Relaxed structures from a DFT study of CH3CCH3 adsorbed on Al-terminated Al3Ti(110)

They can include metastable forms and reference structures, such as a clean host or a free molecule. Learned potentials proposed many of the starting structures, and made any amorphous part.

A slab (Al66C3H6Ti18), relaxed in rev-vdW-DF2 with the first 48 atoms held:
93
Lattice="10.842 0 0 -2.7105 12.9145 0 0 0 25" pbc="T T F"
Al 1.355 2.152 6
Al 4.066 2.152 6
Al 6.776 2.152 6
Al 9.487 2.152 6
Al -1.355 6.457 6
Al 1.355 6.457 6
Al 4.066 6.457 6
Al 6.776 6.457 6
Al -1.355 10.762 6
Al 1.355 10.762 6
Al 4.066 10.762 6
Al 6.776 10.762 6
Al 0 0 7.355
Ti 2.711 0 7.355
Al 5.421 0 7.355
Ti 8.132 0 7.355
Ti 0 4.305 7.355
Al 2.71 4.305 7.355
Ti 5.421 4.305 7.355
Al 8.132 4.305 7.355
Al 0 8.61 7.355
Ti 2.711 8.61 7.355
Al 5.421 8.61 7.355
Ti 8.131 8.61 7.355
Al 1.355 2.152 8.71
Al 4.066 2.152 8.71
Al 6.776 2.152 8.71
Al 9.487 2.152 8.71
Al -1.355 6.457 8.71
Al 1.355 6.457 8.71
Al 4.066 6.457 8.71
Al 6.776 6.457 8.71
Al -1.355 10.762 8.71
Al 1.355 10.762 8.71
Al 4.066 10.762 8.71
Al 6.776 10.762 8.71
Ti 0 0 10.066
Al 2.711 0 10.066
Ti 5.421 0 10.066
Al 8.132 0 10.066
Al 0 4.305 10.066
Ti 2.71 4.305 10.066
Al 5.421 4.305 10.066
Ti 8.132 4.305 10.066
Ti 0 8.61 10.066
Al 2.711 8.61 10.066
Ti 5.421 8.61 10.066
Al 8.131 8.61 10.066
Al 1.353 2.148 11.407
Al 4.067 2.147 11.408
Al 6.775 2.15 11.402
Al 9.487 2.151 11.403
Al 1.352 6.455 11.399
Al 4.068 6.456 11.398
Al -1.355 10.766 11.396
Al 1.356 10.757 11.41
Al 4.065 10.757 11.411
Al 6.775 10.767 11.395
Al 6.789 6.466 11.489
Al 9.473 6.465 11.491
Ti 8.13 8.669 12.732
Ti 8.128 0.007 12.787
Ti 0.011 4.287 12.761
Ti 5.406 4.289 12.76
Ti 2.708 8.598 12.783
Ti 0 12.911 12.782
Al 2.709 4.28 12.938
Al 8.129 4.293 12.869
Al -0.001 0.005 12.955
Al -0.016 8.575 12.993
Al 5.434 8.575 12.992
Al 2.708 12.91 12.969
Al 4.041 6.43 14.05
Al -1.348 10.771 14.042
Al 6.765 10.774 14.041
Al 1.355 2.152 14.064
Al 4.066 2.151 14.064
Al 6.767 2.162 14.056
Al 9.488 2.164 14.059
Al 1.373 6.43 14.051
Al 1.358 10.756 14.062
Al 4.06 10.76 14.064
Al -1.293 6.351 14.227
Al 6.709 6.35 14.227
C 8.128 6.45 15.663
H 8.131 8.647 15.909
H 8.126 4.264 16.028
C 8.129 7.727 16.512
C 8.128 5.219 16.578
H 7.241 5.215 17.24
H 9.018 5.213 17.237
H 7.242 7.768 17.172
H 9.017 7.765 17.173

A slab (Al66C3H6Ti18), relaxed in rev-vdW-DF2 with the first 48 atoms held:
93
Lattice="10.842 0 0 -2.7105 12.9145 0 0 0 25" pbc="T T F"
Al 1.355 2.152 6
Al 4.066 2.152 6
Al 6.776 2.152 6
Al 9.487 2.152 6
Al -1.355 6.457 6
Al 1.355 6.457 6
Al 4.066 6.457 6
Al 6.776 6.457 6
Al -1.355 10.762 6
Al 1.355 10.762 6
Al 4.066 10.762 6
Al 6.776 10.762 6
Al 0 0 7.355
Ti 2.711 0 7.355
Al 5.421 0 7.355
Ti 8.132 0 7.355
Ti 0 4.305 7.355
Al 2.71 4.305 7.355
Ti 5.421 4.305 7.355
Al 8.132 4.305 7.355
Al 0 8.61 7.355
Ti 2.711 8.61 7.355
Al 5.421 8.61 7.355
Ti 8.131 8.61 7.355
Al 1.355 2.152 8.71
Al 4.066 2.152 8.71
Al 6.776 2.152 8.71
Al 9.487 2.152 8.71
Al -1.355 6.457 8.71
Al 1.355 6.457 8.71
Al 4.066 6.457 8.71
Al 6.776 6.457 8.71
Al -1.355 10.762 8.71
Al 1.355 10.762 8.71
Al 4.066 10.762 8.71
Al 6.776 10.762 8.71
Ti 0 0 10.066
Al 2.711 0 10.066
Ti 5.421 0 10.066
Al 8.132 0 10.066
Al 0 4.305 10.066
Ti 2.71 4.305 10.066
Al 5.421 4.305 10.066
Ti 8.132 4.305 10.066
Ti 0 8.61 10.066
Al 2.711 8.61 10.066
Ti 5.421 8.61 10.066
Al 8.131 8.61 10.066
Al 9.48 2.146 11.408
Al 1.352 2.157 11.404
Al 4.067 2.151 11.408
Al 6.776 2.155 11.409
Al 1.344 6.448 11.382
Al -1.354 6.466 11.415
Al 4.057 6.478 11.45
Al 6.774 6.452 11.383
Al 4.056 10.74 11.449
Al -1.352 10.752 11.414
Al 1.344 10.774 11.381
Al 6.772 10.766 11.382
Ti 2.678 0.027 12.761
Ti -0.035 4.279 12.761
Ti 5.4 4.324 12.806
Al 5.498 8.61 12.764
Ti 8.147 8.609 12.768
Ti 5.397 12.892 12.804
Al 5.394 0.027 12.959
Al 10.814 0.017 12.959
Al 2.682 4.283 12.958
Al 8.105 4.283 12.964
Al 0.012 8.608 12.957
Ti 2.779 8.61 13.075
Al 1.254 6.314 14.011
Al 6.77 6.449 14.019
Al 6.77 10.77 14.019
Al 1.256 10.905 14.009
Al 9.448 2.143 14.067
Al 1.317 2.154 14.063
Al 4.032 2.162 14.068
Al 6.744 2.151 14.071
Al 4.043 6.489 14.141
Al 9.451 6.451 14.063
Al 4.041 10.731 14.138
Al -1.389 10.765 14.063
C 3.642 8.609 15.133
H 1.44 8.606 15.575
H 5.823 8.612 15.626
C 2.417 8.607 16.076
C 4.834 8.612 16.109
H 2.45 7.715 16.733
H 2.447 9.501 16.732
H 4.789 7.733 16.781
H 4.787 9.494 16.777
